Relaxed crystal structures

BaPt (Pnma), relaxed in r2SCAN:
{"group": "Pnma", "cell": {"a": 8.297, "b": 4.618, "c": 6.165}, "sites": [["Ba", "4c", 0.1822, 0.25, 0.127], ["Pt", "4c", 0.0375, 0.25, 0.6272]]}

SrPt (Pnma), relaxed in r2SCAN:
{"group": "Pnma", "cell": {"a": 7.936, "b": 4.492, "c": 5.928}, "sites": [["Sr", "4c", 0.1808, 0.25, 0.1257], ["Pt", "4c", 0.0364, 0.25, 0.6245]]}

BaPd (Pnma), relaxed in r2SCAN:
{"group": "Pnma", "cell": {"a": 8.355, "b": 4.681, "c": 6.252}, "sites": [["Ba", "4c", 0.1838, 0.25, 0.1305], ["Pd", "4c", 0.0353, 0.25, 0.6226]]}

BaIr (Pnma), relaxed in r2SCAN:
{"group": "Pnma", "cell": {"a": 9.048, "b": 4.608, "c": 5.889}, "sites": [["Ba", "4c", 0.1766, 0.25, 0.0669], ["Ir", "4c", 0.0193, 0.25, 0.5544]]}

SrIr (Pnma), no spin, relaxed in r2SCAN:
{"group": "Pnma", "cell": {"a": 8.659, "b": 4.533, "c": 5.674}, "sites": [["Sr", "4c", 0.178, 0.25, 0.078], ["Ir", "4c", 0.0203, 0.25, 0.5605]]}

SrPd (Pnma), relaxed in r2SCAN:
{"group": "Pnma", "cell": {"a": 7.969, "b": 4.523, "c": 6.027}, "sites": [["Sr", "4c", 0.1825, 0.25, 0.1314], ["Pd", "4c", 0.0345, 0.25, 0.625]]}

CaPt (Pnma), relaxed in r2SCAN:
{"group": "Pnma", "cell": {"a": 7.391, "b": 4.369, "c": 5.651}, "sites": [["Ca", "4c", 0.1803, 0.25, 0.1299], ["Pt", "4c", 0.0383, 0.25, 0.6354]]}
